Relaxed point defects in RhPS (P213)

Each is one defect in a periodic cell, named by the atoms that it adds and removes. Nearby atoms may have rearranged, and its site needn't be the most stable one. Unless it was free, the lattice is the bulk crystal's, which may come from another functional.

One Rh vacancy (P16Rh15S16, charge +1, atomic moments summing to 1.3 μB), loosely relaxed in r2SCAN+rVV10:
47
Lattice="5.6494 -5.6494 -5.6494 5.6494 5.6494 -5.6494 5.6494 -5.6494 5.6494" pbc="T T T"
P 11.933 -0.699 -8.958
P 9.081 -2.218 -7.869
S 10.664 0.601 -7.874
S 11.91 -2.212 -6.257
P 7.845 0.608 -6.276
S 6.3 3.49 -6.264
Rh 8.522 -2.878 -5.687
Rh 14.129 -2.875 -5.701
Rh 8.502 2.766 -5.697
Rh 11.334 -5.623 -5.623
Rh 5.675 0.037 -5.613
S 14.777 -6.268 -5.017
P 10.692 -3.466 -5.011
S 9.095 -0.637 -5.035
P 11.91 -6.275 -3.46
P 6.29 -0.62 -3.45
S 7.849 2.171 -3.456
S 7.867 -3.457 -3.441
S 13.485 -3.477 -3.448
P 11.873 -0.599 -3.418
Rh 5.621 -2.807 -2.888
Rh 5.611 2.828 -2.861
Rh 8.428 -5.688 -2.796
Rh 14.073 -5.699 -2.803
Rh 11.26 -2.792 -2.848
Rh 8.458 -0.044 -2.793
P 9.08 -7.864 -2.231
S 10.673 -5.023 -2.205
P 3.425 -2.225 -2.212
P 9.109 -2.194 -2.194
S 5.034 0.606 -2.22
S 11.931 -7.884 -0.656
P 2.363 0.633 -0.688
P 7.835 -5.017 -0.635
S 6.266 -2.197 -0.631
P 7.873 0.567 -0.607
Rh 5.676 -5.622 0.033
Rh 8.525 -2.854 -0.042
S 9.064 -6.261 0.604
P 5.026 -3.467 0.605
P 10.706 -3.407 0.58
S 3.433 -0.654 0.597
P 10.577 -8.806 0.656
S 7.848 -3.47 2.187
Rh 8.44 -5.7 2.832
Rh 5.611 -2.803 2.765
S 5.033 -5.001 3.463

One Rh vacancy (P16Rh15S16, charge +3), loosely relaxed in r2SCAN+rVV10:
47
Lattice="5.6494 -5.6494 -5.6494 5.6494 5.6494 -5.6494 5.6494 -5.6494 5.6494" pbc="T T T"
P 11.96 -0.738 -8.671
P 9.063 -2.214 -7.887
S 10.618 0.641 -7.9
P 7.832 0.602 -6.283
S 6.3 3.491 -6.271
S 11.916 -2.227 -6.242
Rh 8.514 -2.899 -5.693
Rh 14.118 -2.874 -5.699
Rh 8.491 2.764 -5.705
Rh 11.324 -5.614 -5.629
Rh 5.668 0.029 -5.615
S 14.786 -6.265 -5.02
P 10.69 -3.468 -4.993
S 9.092 -0.649 -5.045
P 11.896 -6.282 -3.471
S 13.474 -3.482 -3.455
P 6.301 -0.622 -3.467
S 7.847 2.163 -3.47
S 7.857 -3.449 -3.442
P 11.855 -0.598 -3.416
Rh 5.615 -2.791 -2.893
Rh 5.61 2.829 -2.863
Rh 8.404 -5.688 -2.791
Rh 14.057 -5.7 -2.813
Rh 11.255 -2.795 -2.847
Rh 8.452 -0.051 -2.803
P 9.083 -7.886 -2.232
S 10.661 -5.029 -2.205
P 3.414 -2.232 -2.22
P 9.11 -2.189 -2.196
S 5.046 0.621 -2.246
S 11.931 -7.895 -0.678
P 2.632 0.664 -0.744
P 7.835 -4.994 -0.615
S 6.264 -2.19 -0.637
P 7.886 0.561 -0.609
Rh 5.679 -5.629 0.022
Rh 8.526 -2.846 -0.049
S 9.056 -6.261 0.602
P 5.019 -3.469 0.596
P 10.703 -3.414 0.56
S 3.403 -0.692 0.619
P 10.561 -8.736 0.659
S 7.835 -3.466 2.171
Rh 8.431 -5.697 2.817
Rh 5.606 -2.81 2.753
S 5.035 -4.999 3.469

One Rh vacancy (P16Rh15S16, charge +2, atomic moments summing to 0.7 μB), loosely relaxed in r2SCAN+rVV10:
47
Lattice="5.6494 -5.6494 -5.6494 5.6494 5.6494 -5.6494 5.6494 -5.6494 5.6494" pbc="T T T"
P 11.924 -0.68 -8.964
P 9.073 -2.206 -7.886
S 10.655 0.61 -7.878
S 11.907 -2.206 -6.262
P 7.833 0.604 -6.277
S 6.297 3.498 -6.265
Rh 8.507 -2.898 -5.688
Rh 14.119 -2.88 -5.692
Rh 8.499 2.766 -5.695
Rh 11.33 -5.612 -5.628
Rh 5.671 0.036 -5.613
S 14.776 -6.269 -5.02
P 10.708 -3.453 -4.999
S 9.088 -0.647 -5.036
P 11.901 -6.273 -3.459
P 6.293 -0.631 -3.461
S 7.843 2.174 -3.458
S 7.857 -3.458 -3.435
S 13.475 -3.476 -3.445
P 11.858 -0.602 -3.422
Rh 5.614 -2.81 -2.878
Rh 5.606 2.844 -2.877
Rh 8.424 -5.684 -2.786
Rh 14.063 -5.694 -2.801
Rh 11.253 -2.783 -2.842
Rh 8.448 -0.049 -2.791
P 9.075 -7.871 -2.221
S 10.666 -5.02 -2.201
P 3.425 -2.241 -2.213
P 9.104 -2.191 -2.19
S 5.056 0.626 -2.242
S 11.913 -7.898 -0.654
P 2.621 0.663 -0.737
P 7.827 -5.016 -0.624
S 6.26 -2.196 -0.631
P 7.88 0.562 -0.601
Rh 5.673 -5.627 0.033
Rh 8.515 -2.857 -0.047
S 9.061 -6.264 0.607
P 5.022 -3.47 0.608
P 10.701 -3.401 0.574
S 3.405 -0.682 0.628
P 10.575 -8.846 0.657
S 7.834 -3.463 2.181
Rh 8.43 -5.702 2.83
Rh 5.601 -2.802 2.768
S 5.045 -5 3.485

One Rh vacancy (P16Rh15S16, charge +4, atomic moments summing to 0.8 μB), loosely relaxed in r2SCAN+rVV10:
47
Lattice="5.6494 -5.6494 -5.6494 5.6494 5.6494 -5.6494 5.6494 -5.6494 5.6494" pbc="T T T"
P 11.964 -0.74 -8.667
P 9.066 -2.214 -7.885
S 10.611 0.641 -7.912
P 7.836 0.604 -6.279
S 6.296 3.474 -6.284
S 11.92 -2.228 -6.243
Rh 8.517 -2.895 -5.69
Rh 14.119 -2.874 -5.695
Rh 8.492 2.762 -5.696
Rh 11.311 -5.613 -5.628
Rh 5.664 0.029 -5.616
S 14.78 -6.262 -5.018
P 10.689 -3.466 -4.994
S 9.089 -0.646 -5.041
P 11.89 -6.272 -3.473
S 13.474 -3.484 -3.452
P 6.295 -0.619 -3.47
S 7.847 2.164 -3.464
S 7.857 -3.45 -3.443
P 11.861 -0.624 -3.443
Rh 5.619 -2.792 -2.886
Rh 5.607 2.829 -2.861
Rh 8.406 -5.685 -2.79
Rh 14.058 -5.705 -2.815
Rh 11.255 -2.799 -2.845
Rh 8.462 -0.051 -2.787
P 9.079 -7.88 -2.224
S 10.659 -5.032 -2.203
P 3.417 -2.234 -2.216
P 9.106 -2.202 -2.194
S 5.046 0.619 -2.243
S 11.943 -7.893 -0.672
P 2.645 0.67 -0.74
P 7.842 -4.993 -0.621
S 6.264 -2.183 -0.629
P 7.873 0.564 -0.596
Rh 5.689 -5.629 0.005
Rh 8.521 -2.846 -0.046
S 9.055 -6.26 0.603
P 5.035 -3.466 0.589
P 10.7 -3.412 0.567
S 3.396 -0.691 0.625
P 10.56 -8.716 0.67
S 7.837 -3.468 2.176
Rh 8.434 -5.7 2.82
Rh 5.605 -2.812 2.774
S 5.021 -4.994 3.386

One P vacancy (P15Rh16S16, charge +1), loosely relaxed in r2SCAN+rVV10:
47
Lattice="5.6494 -5.6494 -5.6494 5.6494 5.6494 -5.6494 5.6494 -5.6494 5.6494" pbc="T T T"
P 9.091 -2.199 -7.876
P 7.853 -5.02 -6.253
P 13.487 -5.006 -6.284
S 6.283 -2.205 -6.271
S 11.928 -2.195 -6.289
P 7.843 0.6 -6.284
Rh 8.526 -2.858 -5.681
Rh 14.161 -2.864 -5.678
Rh 8.487 2.762 -5.676
Rh 5.684 -5.615 -5.62
Rh 11.326 -5.628 -5.632
Rh 5.675 0.026 -5.628
P 10.698 -3.474 -5.073
P 5.056 -3.451 -5.017
S 9.09 -0.643 -5.044
P 5.02 2.18 -5.014
P 6.287 -6.25 -3.452
P 11.91 -6.285 -3.461
P 6.232 -0.601 -3.474
P 11.921 -0.633 -3.471
S 13.453 -3.428 -3.443
S 7.833 2.159 -3.432
S 8.068 -3.271 -3.245
Rh 5.637 -2.776 -2.851
Rh 11.287 -2.821 -2.937
Rh 5.618 2.853 -2.859
Rh 8.463 -5.673 -2.767
Rh 14.067 -5.68 -2.819
Rh 8.371 0.028 -2.82
P 9.115 -7.852 -2.19
S 5.03 -5.003 -2.223
S 10.686 -5.027 -2.217
P 3.421 -2.211 -2.192
S 5.003 0.637 -2.205
S 10.657 0.584 -2.217
P 7.831 -5.073 -0.603
S 6.262 -2.206 -0.624
S 11.858 -2.201 -0.636
Rh 5.669 -5.624 0.021
Rh 8.478 -2.945 0.004
S 9.086 -0.655 0.538
S 9.096 -6.302 0.62
P 5.018 -3.46 0.605
S 3.436 -0.642 0.629
S 7.875 -3.459 2.161
Rh 5.626 -2.804 2.771
Rh 8.441 -5.686 2.854

One P vacancy (P15Rh16S16, charge +3), loosely relaxed in r2SCAN+rVV10:
47
Lattice="5.6494 -5.6494 -5.6494 5.6494 5.6494 -5.6494 5.6494 -5.6494 5.6494" pbc="T T T"
P 11.886 -0.619 -9.103
Rh 11.283 -2.79 -8.492
P 9.1 -2.198 -7.856
P 13.487 -4.992 -6.279
S 6.281 -2.201 -6.274
S 11.93 -2.189 -6.28
P 7.844 0.599 -6.278
Rh 8.495 2.77 -5.663
Rh 5.673 -5.625 -5.634
Rh 11.33 -5.627 -5.642
Rh 8.51 -2.872 -5.612
Rh 5.673 0.026 -5.626
P 10.718 -3.482 -5.07
S 9.1 -0.634 -5.039
P 5.026 2.179 -4.988
P 11.911 -6.288 -3.477
S 7.838 -3.451 -3.457
P 6.25 -0.58 -3.475
S 13.465 -3.437 -3.447
S 7.844 2.19 -3.426
Rh 5.688 -2.803 -2.869
Rh 11.328 -2.821 -2.93
Rh 14.058 -5.676 -2.809
Rh 8.456 -5.581 -2.77
Rh 2.804 -0.032 -2.794
Rh 8.381 0.065 -2.817
P 9.126 -7.837 -2.195
S 5.021 -5.005 -2.213
S 10.703 -5.027 -2.208
P 3.427 -2.21 -2.183
S 5.009 0.637 -2.207
S 10.668 0.585 -2.219
P 7.826 -5.058 -0.571
S 6.275 -2.203 -0.627
S 11.853 -2.209 -0.632
P 2.202 0.604 -0.629
Rh 8.512 -8.505 -0.018
Rh 5.666 -5.626 0.028
Rh 8.493 -2.934 0.05
S 9.084 -0.652 0.543
P 10.682 -9.104 0.603
S 9.101 -6.298 0.627
P 5.025 -3.455 0.601
S 3.446 -0.638 0.622
P 6.293 -6.281 2.182
S 7.885 -3.469 2.183
Rh 5.644 -2.795 2.767

One P vacancy (P15Rh16S16, charge -1, atomic moments summing to 1.6 μB), loosely relaxed in r2SCAN+rVV10:
47
Lattice="5.6494 -5.6494 -5.6494 5.6494 5.6494 -5.6494 5.6494 -5.6494 5.6494" pbc="T T T"
Rh 11.271 -2.779 -8.517
P 9.089 -2.212 -7.864
P 7.847 -5.018 -6.263
S 6.273 -2.208 -6.267
S 11.92 -2.202 -6.281
P 7.854 0.609 -6.271
Rh 8.509 -2.864 -5.679
Rh 14.161 -2.875 -5.691
Rh 8.493 2.79 -5.691
Rh 5.679 -5.619 -5.622
Rh 11.325 -5.621 -5.623
Rh 5.681 0.022 -5.619
P 5.045 -3.458 -5.021
P 10.681 -3.461 -5.04
S 9.088 -0.644 -5.022
P 5.03 2.184 -5.025
P 6.282 -6.25 -3.452
P 11.905 -6.272 -3.452
S 13.488 -3.455 -3.451
P 6.269 -0.622 -3.456
P 11.909 -0.641 -3.458
S 7.847 2.208 -3.461
S 7.99 -3.312 -3.302
Rh 5.623 -2.784 -2.867
Rh 11.292 -2.813 -2.899
Rh 8.448 -5.667 -2.779
Rh 14.082 -5.691 -2.802
Rh 8.398 -0.003 -2.816
P 9.092 -7.843 -2.21
S 5.028 -5.012 -2.218
S 10.672 -5.009 -2.209
P 3.435 -2.215 -2.211
S 5.02 0.628 -2.217
S 10.647 0.592 -2.215
P 7.843 0.609 -0.651
P 7.842 -5.054 -0.613
S 6.28 -2.204 -0.628
S 11.88 -2.2 -0.638
Rh 5.675 -5.622 0.026
Rh 8.503 -2.926 0.001
S 9.094 -6.303 0.615
P 5.024 -3.449 0.605
S 9.086 -0.656 0.576
S 3.431 -0.63 0.62
S 7.865 -3.457 2.177
Rh 8.433 -5.686 2.85
Rh 5.615 -2.797 2.778

One P vacancy (P15Rh16S16, charge -3, atomic moments summing to 1.8 μB), loosely relaxed in r2SCAN+rVV10:
47
Lattice="5.6494 -5.6494 -5.6494 5.6494 5.6494 -5.6494 5.6494 -5.6494 5.6494" pbc="T T T"
Rh 8.45 -0.054 -8.451
P 9.076 -2.225 -7.854
P 7.844 -5.019 -6.267
S 6.266 -2.207 -6.261
S 11.916 -2.2 -6.28
P 7.864 0.604 -6.27
Rh 8.504 -2.869 -5.681
Rh 14.166 -2.884 -5.696
Rh 8.503 2.791 -5.698
Rh 5.676 -5.619 -5.624
Rh 11.329 -5.607 -5.618
Rh 5.684 0.029 -5.614
P 5.04 -3.458 -5.019
P 10.676 -3.44 -5.016
S 9.09 -0.65 -5.004
P 6.279 -6.256 -3.456
S 13.526 -3.487 -3.457
P 11.9 -0.644 -3.451
S 7.837 2.21 -3.471
P 11.901 -6.267 -3.443
S 7.938 -3.363 -3.355
P 6.29 -0.634 -3.449
Rh 5.621 -2.79 -2.867
Rh 11.298 -2.789 -2.888
Rh 5.618 2.872 -2.879
Rh 8.439 -5.684 -2.79
Rh 8.422 -0.01 -2.812
P 9.079 -7.842 -2.214
S 5.03 -5.021 -2.218
S 10.662 -4.983 -2.208
P 3.443 -2.22 -2.224
S 5.027 0.622 -2.222
S 10.643 0.598 -2.212
P 7.854 0.598 -0.656
P 7.86 -5.013 -0.628
S 6.296 -2.197 -0.626
S 11.895 -2.199 -0.647
Rh 5.687 -5.612 0.028
Rh 8.504 -2.89 -0.01
S 9.088 -6.298 0.61
P 5.034 -3.439 0.613
P 10.66 -3.448 0.598
S 9.086 -0.665 0.587
S 3.433 -0.629 0.609
S 7.834 -3.468 2.228
Rh 5.598 -2.8 2.799
Rh 8.426 -5.691 2.861

One P vacancy (P15Rh16S16, charge -5), relaxed in r2SCAN+rVV10:
47
Lattice="5.6494 -5.6494 -5.6494 5.6494 5.6494 -5.6494 5.6494 -5.6494 5.6494" pbc="T T T"
Rh 8.463 -0.067 -8.447
S 10.679 0.613 -7.86
P 9.068 -2.24 -7.847
P 7.844 -5.019 -6.268
S 11.91 -2.202 -6.28
P 7.868 0.607 -6.272
Rh 8.509 -2.867 -5.679
Rh 14.177 -2.885 -5.709
Rh 5.677 -5.623 -5.627
Rh 11.333 -5.597 -5.618
Rh 5.682 0.033 -5.618
P 5.035 -3.464 -5.023
P 10.682 -3.43 -4.993
S 9.08 -0.649 -4.986
P 6.273 -6.257 -3.456
S 13.571 -3.518 -3.48
S 7.833 2.236 -3.485
P 11.902 -6.262 -3.439
S 7.927 -3.364 -3.357
P 11.89 -0.666 -3.44
P 6.3 -0.638 -3.447
Rh 5.614 -2.787 -2.88
Rh 11.371 -2.806 -2.89
Rh 5.614 2.873 -2.889
Rh 11.232 -8.449 -2.839
Rh 8.427 -5.677 -2.789
Rh 8.403 0.027 -2.832
P 9.067 -7.825 -2.224
S 10.666 -4.958 -2.214
P 3.454 -2.232 -2.237
S 5.027 0.621 -2.227
S 10.621 0.592 -2.214
S 11.898 -2.198 -0.669
P 7.857 0.595 -0.673
S 11.909 -7.855 -0.612
P 7.868 -4.987 -0.621
S 6.318 -2.201 -0.616
Rh 2.856 -2.847 -0.056
Rh 5.692 -5.614 0.038
Rh 8.488 -2.888 0.05
S 9.085 -6.298 0.61
P 5.038 -3.435 0.615
P 10.641 -3.441 0.58
S 9.089 -0.684 0.576
S 3.435 -0.625 0.603
S 7.805 -3.487 2.265
Rh 8.415 -5.701 2.874

One P vacancy (P15Rh16S16, charge -2, atomic moments summing to 0.9 μB), loosely relaxed in r2SCAN+rVV10:
47
Lattice="5.6494 -5.6494 -5.6494 5.6494 5.6494 -5.6494 5.6494 -5.6494 5.6494" pbc="T T T"
P 9.084 -2.221 -7.857
P 7.843 -5.019 -6.267
S 6.271 -2.206 -6.263
S 11.917 -2.199 -6.277
P 7.86 0.605 -6.274
Rh 8.504 -2.87 -5.679
Rh 14.167 -2.876 -5.692
Rh 8.502 2.787 -5.697
Rh 5.677 -5.618 -5.622
Rh 11.327 -5.612 -5.617
Rh 5.684 0.03 -5.617
P 5.044 -3.456 -5.02
P 10.675 -3.448 -5.022
S 9.09 -0.648 -5.014
P 6.279 -6.261 -3.456
S 13.515 -3.475 -3.452
P 6.27 -0.626 -3.454
P 11.901 -0.645 -3.454
S 7.844 2.202 -3.466
P 11.906 -6.269 -3.447
S 7.947 -3.35 -3.352
Rh 5.627 -2.789 -2.867
Rh 11.295 -2.802 -2.886
Rh 5.62 2.864 -2.872
Rh 8.44 -5.679 -2.791
Rh 14.097 -5.7 -2.803
Rh 8.404 -0.013 -2.804
P 9.085 -7.843 -2.211
S 5.032 -5.018 -2.221
S 10.665 -4.997 -2.209
P 3.443 -2.219 -2.22
S 5.018 0.625 -2.216
S 10.645 0.599 -2.213
P 7.856 -5.026 -0.626
S 6.292 -2.195 -0.629
S 11.893 -2.2 -0.642
P 7.846 0.611 -0.643
Rh 5.685 -5.613 0.027
Rh 8.503 -2.897 -0.002
S 9.09 -6.297 0.613
P 10.668 -3.451 0.607
P 5.035 -3.44 0.61
S 9.087 -0.657 0.583
S 3.433 -0.632 0.611
S 7.846 -3.465 2.203
Rh 5.606 -2.795 2.79
Rh 8.425 -5.693 2.857

One P vacancy (P15Rh16S16, charge -4, atomic moments summing to 0.9 μB), loosely relaxed in r2SCAN+rVV10:
47
Lattice="5.6494 -5.6494 -5.6494 5.6494 5.6494 -5.6494 5.6494 -5.6494 5.6494" pbc="T T T"
Rh 8.458 -0.058 -8.446
P 9.076 -2.23 -7.854
S 10.68 0.618 -7.86
P 7.841 -5.019 -6.269
S 6.265 -2.208 -6.261
S 11.911 -2.207 -6.273
P 7.866 0.606 -6.27
Rh 8.506 -2.866 -5.686
Rh 14.176 -2.885 -5.707
Rh 5.677 -5.625 -5.623
Rh 11.328 -5.604 -5.618
Rh 5.681 0.026 -5.616
P 5.038 -3.463 -5.021
P 10.674 -3.438 -4.995
S 9.081 -0.651 -4.989
P 6.276 -6.254 -3.452
S 13.552 -3.502 -3.474
S 7.842 2.232 -3.48
P 11.901 -6.261 -3.442
S 7.936 -3.345 -3.353
P 11.889 -0.663 -3.439
P 6.301 -0.636 -3.447
Rh 11.244 -8.446 -2.85
Rh 5.619 -2.785 -2.879
Rh 11.328 -2.806 -2.874
Rh 5.62 2.875 -2.881
Rh 8.434 -5.673 -2.789
Rh 8.402 0.019 -2.825
P 9.074 -7.83 -2.222
S 10.66 -4.973 -2.205
P 3.448 -2.228 -2.235
S 5.026 0.621 -2.226
S 10.624 0.594 -2.212
S 11.896 -2.201 -0.654
P 7.852 0.595 -0.669
P 7.858 -5.015 -0.624
S 6.301 -2.203 -0.62
Rh 2.853 -2.847 -0.053
Rh 5.686 -5.621 0.039
Rh 8.513 -2.894 -0.005
S 9.087 -6.3 0.61
P 5.035 -3.441 0.616
P 10.666 -3.45 0.595
S 9.089 -0.668 0.586
S 3.431 -0.625 0.606
S 7.828 -3.471 2.234
Rh 8.417 -5.694 2.861

One S vacancy (P16Rh16S15, charge +2), loosely relaxed in r2SCAN+rVV10:
47
Lattice="5.6494 -5.6494 -5.6494 5.6494 5.6494 -5.6494 5.6494 -5.6494 5.6494" pbc="T T T"
Rh 8.439 -0.048 -8.439
P 9.086 -2.206 -7.875
S 6.275 -2.181 -6.273
S 11.917 -2.194 -6.257
P 7.851 0.617 -6.278
S 6.284 3.467 -6.257
P 7.877 -5.02 -6.247
Rh 14.151 -2.859 -5.705
Rh 8.528 -2.838 -5.742
Rh 8.512 2.776 -5.704
Rh 5.705 -5.601 -5.596
Rh 11.341 -5.621 -5.611
Rh 5.681 0.042 -5.623
P 10.667 -3.463 -5.055
S 9.107 -0.64 -5.066
P 5.043 -3.434 -5.019
P 5.034 2.198 -5.035
S 13.5 -3.461 -3.46
P 6.224 -0.639 -3.464
P 11.919 -0.622 -3.451
S 7.83 2.175 -3.47
P 6.283 -6.272 -3.433
P 11.92 -6.272 -3.449
Rh 11.206 -2.787 -2.852
Rh 5.598 2.846 -2.855
Rh 8.473 -5.756 -2.784
Rh 5.562 -2.778 -2.832
Rh 2.804 -0.052 -2.796
Rh 8.432 -0.106 -2.804
P 9.091 -7.886 -2.21
S 5.037 -5.022 -2.194
S 10.67 -5.044 -2.202
P 3.427 -2.208 -2.213
S 5.033 0.628 -2.201
P 9.196 -2.11 -2.107
P 7.844 -5.06 -0.646
S 6.252 -2.188 -0.624
P 7.853 0.615 -0.628
Rh 8.516 -2.858 -0.102
Rh 5.683 -5.616 0.038
S 9.098 -6.277 0.607
P 5.035 -3.457 0.619
S 3.468 -0.65 0.619
S 9.111 -0.629 0.616
S 7.837 -3.461 2.202
Rh 5.605 -2.791 2.785
S 5.036 -5.018 3.451

One S vacancy (P16Rh16S15, charge +1, atomic moments summing to 0.6 μB), loosely relaxed in r2SCAN+rVV10:
47
Lattice="5.6494 -5.6494 -5.6494 5.6494 5.6494 -5.6494 5.6494 -5.6494 5.6494" pbc="T T T"
Rh 8.446 -0.044 -8.44
P 9.085 -2.209 -7.861
S 6.274 -2.181 -6.268
S 11.919 -2.195 -6.26
P 7.853 0.619 -6.277
S 6.271 3.466 -6.271
P 7.876 -5.016 -6.246
Rh 8.527 -2.833 -5.719
Rh 8.511 2.779 -5.698
Rh 5.703 -5.603 -5.599
Rh 11.345 -5.615 -5.61
Rh 5.684 0.042 -5.618
S 9.107 -0.629 -5.055
P 10.673 -3.457 -5.041
P 5.05 -3.435 -5.013
S 13.512 -3.456 -3.455
P 6.248 -0.631 -3.456
S 7.827 2.188 -3.473
P 6.287 -6.266 -3.434
P 11.924 -6.271 -3.449
P 11.916 -0.63 -3.443
Rh 11.235 -2.799 -2.869
Rh 5.602 2.851 -2.855
Rh 8.478 -5.735 -2.782
Rh 5.585 -2.776 -2.826
Rh 8.428 -0.067 -2.807
Rh 2.807 -0.046 -2.791
P 9.092 -7.874 -2.21
S 5.043 -5.019 -2.193
S 10.681 -5.033 -2.202
P 3.439 -2.21 -2.211
P 9.053 -2.243 -2.245
S 5.035 0.63 -2.202
S 10.676 0.622 -2.196
P 7.85 -5.047 -0.638
S 6.257 -2.19 -0.613
P 7.861 0.613 -0.634
Rh 8.5 -2.874 -0.073
Rh 8.507 -8.508 -0.049
Rh 5.689 -5.616 0.041
S 9.101 -6.278 0.608
P 5.033 -3.456 0.624
P 10.673 -3.446 0.609
S 3.467 -0.642 0.62
S 9.109 -0.641 0.604
S 7.844 -3.458 2.214
Rh 5.608 -2.789 2.79

One S vacancy (P16Rh16S15, charge -1, atomic moments summing to 0.8 μB), loosely relaxed in r2SCAN+rVV10:
47
Lattice="5.6494 -5.6494 -5.6494 5.6494 5.6494 -5.6494 5.6494 -5.6494 5.6494" pbc="T T T"
Rh 11.265 -2.78 -8.506
Rh 8.443 -0.044 -8.434
P 9.087 -2.215 -7.839
S 6.276 -2.188 -6.253
S 11.927 -2.198 -6.264
P 7.858 0.622 -6.268
P 7.872 -5.015 -6.249
Rh 14.172 -2.874 -5.686
Rh 8.527 -2.842 -5.675
Rh 5.697 -5.61 -5.612
Rh 11.343 -5.616 -5.616
Rh 5.683 0.04 -5.617
S 9.104 -6.272 -5.025
P 10.679 -3.454 -5.024
P 5.063 -3.445 -5.007
S 9.102 -0.626 -5.037
P 6.277 -0.632 -3.454
S 7.839 2.209 -3.461
P 11.916 -6.273 -3.445
P 6.296 -6.241 -3.441
S 13.525 -3.449 -3.433
P 11.915 -0.637 -3.443
Rh 11.254 -2.803 -2.881
Rh 8.464 -5.71 -2.781
Rh 5.627 -2.783 -2.826
Rh 2.805 -0.042 -2.787
Rh 8.429 -0.04 -2.805
P 8.881 -2.353 -2.416
P 9.102 -7.852 -2.199
S 5.039 -5.015 -2.199
S 10.671 -5.016 -2.211
P 3.459 -2.21 -2.209
S 5.042 0.63 -2.208
S 10.668 0.612 -2.201
P 7.85 -5.023 -0.651
S 6.269 -2.196 -0.606
S 11.909 -2.189 -0.633
P 7.869 0.609 -0.635
Rh 8.498 -2.885 -0.053
Rh 5.689 -5.616 0.035
Rh 2.861 -2.861 -0.037
S 9.097 -6.276 0.608
P 5.033 -3.452 0.632
P 10.668 -3.44 0.608
S 9.106 -0.654 0.6
S 7.868 -3.449 2.223
Rh 5.616 -2.801 2.8

One interstitial Rh atom (P16Rh17S16, charge +1), loosely relaxed in r2SCAN+rVV10:
49
Lattice="5.6494 -5.6494 -5.6494 5.6494 5.6494 -5.6494 5.6494 -5.6494 5.6494" pbc="T T T"
P 11.893 -0.619 -9.089
P 9.05 -2.127 -8.002
P 7.709 -4.842 -6.442
S 11.939 -2.149 -6.32
P 7.825 0.621 -6.322
S 6.286 3.488 -6.256
Rh 8.35 -2.631 -5.969
Rh 8.484 2.728 -5.73
Rh 5.676 -5.581 -5.642
Rh 11.425 -5.604 -5.642
Rh 5.668 0.052 -5.632
S 9.099 -0.603 -5.078
P 5.045 -3.429 -5.043
P 10.892 -3.408 -5.008
Rh 9.099 -4.648 -4.756
P 11.947 -6.272 -3.459
S 13.521 -3.422 -3.45
P 6.263 -0.61 -3.47
S 7.821 2.171 -3.459
S 7.819 -3.514 -3.257
Rh 5.61 -2.768 -2.865
Rh 11.308 -2.756 -2.855
Rh 5.581 2.864 -2.873
Rh 14.087 -5.652 -2.847
Rh 8.44 -0.038 -2.828
Rh 8.393 -5.743 -2.621
P 9.077 -7.904 -2.184
S 5.01 -5.002 -2.216
S 10.692 -5.015 -2.188
P 3.432 -2.175 -2.203
P 9.13 -2.17 -2.199
S 5.036 0.633 -2.215
S 10.658 0.637 -2.234
S 11.839 -7.757 -0.703
P 7.901 0.627 -0.66
S 6.282 -2.204 -0.635
P 7.844 -5.025 -0.53
Rh 8.523 -8.512 -0.045
Rh 5.681 -5.608 0.026
Rh 8.52 -2.841 -0.04
S 9.101 -6.279 0.636
P 5.035 -3.494 0.598
P 10.682 -3.424 0.609
S 9.108 -0.607 0.577
S 3.74 -1.097 0.844
S 7.83 -3.439 2.139
P 6.274 -6.252 2.191
Rh 8.439 -5.663 2.845
Rh 5.601 -2.798 2.772

One interstitial Rh atom (P16Rh17S16, charge +3), loosely relaxed in r2SCAN+rVV10:
49
Lattice="5.6494 -5.6494 -5.6494 5.6494 5.6494 -5.6494 5.6494 -5.6494 5.6494" pbc="T T T"
P 11.868 -0.629 -9.104
P 9.012 -2.182 -7.951
S 10.632 0.637 -7.87
S 11.989 -2.064 -6.421
P 7.824 0.614 -6.295
Rh 8.297 -2.759 -5.922
Rh 8.456 2.779 -5.721
Rh 11.406 -5.661 -5.621
Rh 5.675 -5.614 -5.634
Rh 5.657 0.046 -5.623
P 11.44 -3.438 -5.055
S 9.055 -0.648 -5.09
Rh 9.592 -4.207 -4.434
P 6.245 -0.618 -3.469
S 7.805 2.17 -3.479
P 11.921 -6.322 -3.441
S 13.543 -3.459 -3.432
S 7.795 -3.479 -3.239
Rh 5.576 -2.772 -2.877
Rh 5.567 2.844 -2.885
Rh 14.069 -5.678 -2.821
Rh 11.277 -2.787 -2.833
Rh 8.422 -0.054 -2.831
Rh 8.372 -5.745 -2.703
P 9.065 -7.895 -2.24
S 10.678 -5.046 -2.178
P 3.428 -2.172 -2.204
P 9.077 -2.174 -2.15
S 5.017 0.622 -2.219
S 10.653 0.627 -2.227
S 11.832 -7.795 -0.702
P 2.134 0.65 -0.712
P 7.929 0.596 -0.675
P 7.828 -5.026 -0.569
S 6.254 -2.212 -0.644
S 11.893 -2.186 -0.621
Rh 8.534 -8.52 -0.071
Rh 5.648 -5.6 0.022
Rh 8.499 -2.856 -0.018
P 10.688 -9.091 0.599
S 9.089 -6.294 0.612
P 4.978 -3.461 0.597
P 10.641 -3.455 0.612
S 3.448 -0.696 0.568
S 9.101 -0.641 0.608
P 6.252 -6.25 2.192
S 7.798 -3.469 2.157
Rh 8.435 -5.683 2.832
Rh 5.568 -2.809 2.752
